Relaxed structures from a DFT study of interstitial Cu at the 1/2⟨110⟩ edge dislocation in Cu (Fm-3m)

They can include metastable forms and reference structures, such as a clean host or a free molecule. Learned potentials proposed many of the starting structures, and made any amorphous part.

The defect in the perfect supercell (Cu289), relaxed in PBEsol with the first 48 atoms held:
289
Lattice="20.1574 0 0 10.0787 18.5157 0 0 0 8.7284" pbc="T T T"
Cu 15.118 12.344 0
Cu 17.638 12.344 0
Cu 20.157 12.344 0
Cu 22.677 12.344 0
Cu 8.819 8.229 0.727
Cu 18.898 14.401 0.727
Cu 7.559 10.287 1.455
Cu 10.079 10.287 1.455
Cu 12.598 10.287 1.455
Cu 25.197 10.287 1.455
Cu 8.819 0 2.182
Cu 8.819 6.172 2.182
Cu 16.378 12.344 2.182
Cu 18.898 12.344 2.182
Cu 21.417 12.344 2.182
Cu 7.559 8.229 2.91
Cu 10.079 8.229 2.91
Cu 17.638 14.401 2.91
Cu 20.157 14.401 2.91
Cu 8.819 4.115 3.637
Cu 6.299 10.287 3.637
Cu 8.819 10.287 3.637
Cu 11.339 10.287 3.637
Cu 18.898 16.458 3.637
Cu 15.118 12.344 4.364
Cu 17.638 12.344 4.364
Cu 20.157 12.344 4.364
Cu 22.677 12.344 4.364
Cu 8.819 8.229 5.092
Cu 18.898 14.401 5.092
Cu 7.559 10.287 5.819
Cu 10.079 10.287 5.819
Cu 12.598 10.287 5.819
Cu 25.197 10.287 5.819
Cu 8.819 0 6.546
Cu 8.819 6.172 6.546
Cu 16.378 12.344 6.546
Cu 18.898 12.344 6.546
Cu 21.417 12.344 6.546
Cu 7.559 8.229 7.274
Cu 10.079 8.229 7.274
Cu 17.638 14.401 7.274
Cu 20.157 14.401 7.274
Cu 8.819 4.115 8.001
Cu 6.299 10.287 8.001
Cu 8.819 10.287 8.001
Cu 11.339 10.287 8.001
Cu 18.898 16.458 8.001
Cu 5.047 6.176 0.003
Cu 7.563 6.175 0.002
Cu 10.079 6.173 0.001
Cu 12.598 6.171 0.003
Cu 20.187 6.227 0.001
Cu 7.555 12.33 0.008
Cu 10.081 12.326 0.011
Cu 12.605 12.329 0.002
Cu 25.192 12.337 0.001
Cu 17.688 0.076 0.051
Cu 18.172 2.685 0.304
Cu 16.094 1.994 0.747
Cu 1.546 2.12 0.71
Cu 3.906 2.062 0.739
Cu 6.345 2.059 0.731
Cu 8.82 2.058 0.728
Cu 11.295 2.056 0.725
Cu 13.734 2.052 0.718
Cu 6.302 8.232 0.728
Cu 11.338 8.23 0.727
Cu 13.857 8.231 0.728
Cu 21.431 8.25 0.723
Cu 23.943 8.236 0.726
Cu 16.369 8.266 0.715
Cu 18.902 8.266 0.712
Cu 8.815 14.364 0.744
Cu 11.348 14.364 0.741
Cu 13.86 14.4 0.728
Cu 16.379 14.401 0.728
Cu 21.415 14.399 0.728
Cu 23.931 14.395 0.73
Cu 26.444 14.38 0.733
Cu 19.626 1.428 1.154
Cu 20.108 4.038 1.407
Cu 17.636 10.305 1.445
Cu 20.162 10.3 1.447
Cu 5.068 4.13 1.467
Cu 7.569 4.121 1.46
Cu 10.07 4.119 1.458
Cu 12.569 4.124 1.462
Cu 15.063 4.138 1.466
Cu 2.56 4.162 1.468
Cu 15.111 10.301 1.453
Cu 22.682 10.294 1.454
Cu 10.08 16.388 1.476
Cu 25.183 16.445 1.464
Cu 27.688 16.403 1.457
Cu 12.596 16.458 1.458
Cu 15.12 16.459 1.453
Cu 17.639 16.457 1.454
Cu 20.154 16.456 1.453
Cu 22.67 16.454 1.453
Cu 17.522 4.377 1.59
Cu 1.243 0.011 2.179
Cu 3.785 0.005 2.18
Cu 6.306 -0.001 2.18
Cu 13.839 -0.001 2.175
Cu 3.794 6.192 2.187
Cu 6.307 6.181 2.187
Cu 11.328 6.178 2.186
Cu 13.83 6.188 2.191
Cu 18.927 6.233 2.169
Cu 21.423 6.176 2.164
Cu 16.308 6.287 2.204
Cu 8.819 12.328 2.192
Cu 11.343 12.332 2.192
Cu 23.937 12.345 2.184
Cu 26.453 12.335 2.187
Cu 13.857 12.351 2.185
Cu 21.407 18.514 2.176
Cu 26.43 18.503 2.2
Cu 28.892 18.266 2.37
Cu 17.693 2.061 2.791
Cu 2.587 2.078 2.943
Cu 5.078 2.063 2.924
Cu 7.571 2.058 2.914
Cu 10.069 2.058 2.912
Cu 12.563 2.061 2.913
Cu 15.058 2.061 2.91
Cu 5.044 8.237 2.912
Cu 12.588 8.237 2.914
Cu 22.683 8.238 2.907
Cu 15.091 8.272 2.921
Cu 17.637 8.267 2.893
Cu 20.172 8.255 2.895
Cu 10.083 14.367 2.931
Cu 12.598 14.405 2.917
Cu 15.119 14.404 2.907
Cu 22.675 14.399 2.91
Cu 25.196 14.399 2.916
Cu 27.712 14.372 2.924
Cu 20.297 2.128 3.162
Cu 3.815 4.133 3.648
Cu 6.317 4.122 3.646
Cu 11.326 4.121 3.645
Cu 13.83 4.123 3.648
Cu 18.905 4.138 3.62
Cu 21.468 4.166 3.63
Cu 13.849 10.302 3.641
Cu 16.376 10.3 3.633
Cu 18.901 10.307 3.623
Cu 21.422 10.295 3.634
Cu 23.939 10.29 3.637
Cu 11.334 16.459 3.648
Cu 13.86 16.462 3.631
Cu 16.381 16.457 3.632
Cu 21.412 16.455 3.633
Cu 23.93 16.452 3.636
Cu 26.461 16.454 3.65
Cu 16.333 4.127 3.651
Cu 28.976 16.353 3.728
Cu 17.629 6.189 4.32
Cu 20.17 6.196 4.335
Cu 2.527 0.007 4.356
Cu 5.048 -0.001 4.358
Cu 17.605 0.002 4.427
Cu 5.052 6.183 4.371
Cu 7.564 6.176 4.368
Cu 10.074 6.175 4.368
Cu 12.585 6.178 4.374
Cu 15.097 6.182 4.377
Cu 22.692 6.193 4.365
Cu 7.557 12.332 4.373
Cu 10.08 12.331 4.376
Cu 12.596 12.349 4.37
Cu 25.196 12.342 4.367
Cu 10.085 18.494 4.418
Cu 17.64 18.513 4.361
Cu 20.15 18.513 4.36
Cu 22.659 18.51 4.356
Cu 25.165 18.501 4.364
Cu 16.329 2.053 4.976
Cu 3.816 2.061 5.101
Cu 6.318 2.057 5.095
Cu 8.819 2.058 5.092
Cu 11.321 2.057 5.089
Cu 13.824 2.053 5.085
Cu 18.899 2.057 5.093
Cu 6.303 8.234 5.094
Cu 11.333 8.232 5.096
Cu 13.85 8.233 5.098
Cu 16.378 8.232 5.08
Cu 21.42 8.239 5.086
Cu 23.942 8.237 5.092
Cu 18.899 8.271 5.052
Cu 8.818 14.359 5.133
Cu 11.339 14.398 5.105
Cu 13.867 14.397 5.086
Cu 16.384 14.398 5.088
Cu 21.414 14.397 5.09
Cu 23.932 14.393 5.092
Cu 26.455 14.391 5.099
Cu 1.311 2.061 5.21
Cu 2.552 4.129 5.822
Cu 5.059 4.12 5.829
Cu 7.567 4.117 5.824
Cu 10.077 4.117 5.823
Cu 12.591 4.116 5.826
Cu 15.112 4.107 5.83
Cu 17.633 4.135 5.768
Cu 20.191 4.112 5.758
Cu 15.121 10.281 5.813
Cu 17.637 10.299 5.808
Cu 20.16 10.298 5.811
Cu 22.678 10.289 5.817
Cu 12.621 16.448 5.808
Cu 22.665 16.448 5.813
Cu 25.182 16.437 5.82
Cu 15.132 16.452 5.81
Cu 17.643 16.455 5.815
Cu 20.153 16.454 5.816
Cu 10.089 16.44 5.865
Cu 27.705 16.433 5.85
Cu 3.787 6.178 6.548
Cu 16.383 6.171 6.537
Cu 21.414 6.176 6.536
Cu 18.899 6.276 6.458
Cu 13.868 12.328 6.542
Cu 23.935 12.34 6.547
Cu 26.452 12.336 6.55
Cu 11.385 18.503 6.535
Cu 13.888 18.507 6.537
Cu 16.392 18.509 6.539
Cu 21.401 18.508 6.538
Cu 23.903 18.497 6.537
Cu 6.305 6.175 6.551
Cu 11.336 6.173 6.552
Cu 13.857 6.168 6.554
Cu 8.816 12.323 6.561
Cu 11.34 12.331 6.551
Cu 26.407 18.463 6.556
Cu 28.97 18.492 6.566
Cu 17.5 1.985 7.025
Cu 15.052 2.036 7.242
Cu 2.582 2.053 7.276
Cu 5.077 2.054 7.271
Cu 7.57 2.056 7.272
Cu 10.068 2.056 7.27
Cu 12.562 2.052 7.261
Cu 5.042 8.231 7.274
Cu 12.598 8.227 7.276
Cu 15.119 8.226 7.268
Cu 22.678 8.232 7.268
Cu 17.634 8.262 7.254
Cu 20.163 8.258 7.261
Cu 10.08 14.363 7.292
Cu 12.626 14.358 7.263
Cu 15.129 14.393 7.269
Cu 22.672 14.393 7.272
Cu 25.191 14.392 7.278
Cu 27.703 14.375 7.29
Cu 20.104 2.051 7.395
Cu 18.983 4.364 7.816
Cu 3.8 4.116 8.01
Cu 6.31 4.117 8.008
Cu 11.333 4.115 8.004
Cu 13.854 4.109 8.005
Cu 16.396 4.103 8.006
Cu 21.445 4.127 7.986
Cu 13.86 10.279 7.998
Cu 16.374 10.299 7.992
Cu 18.898 10.303 7.991
Cu 21.421 10.295 7.997
Cu 23.937 10.285 7.999
Cu 11.41 16.342 7.981
Cu 13.887 16.442 7.993
Cu 21.41 16.45 7.997
Cu 23.924 16.438 7.998
Cu 28.948 16.396 8.016
Cu 16.389 16.453 7.997
Cu 26.452 16.454 8.021
Cu 10.197 18.252 8.596
Cu 15.121 6.172 8.727
Cu 17.638 6.241 8.71
Cu 22.692 6.185 8.721
Cu 12.655 18.492 8.719
Cu 15.149 18.506 8.723
Cu 17.647 18.511 8.726
Cu 20.149 18.51 8.724
Cu 22.649 18.5 8.717
Cu 25.158 18.468 8.718
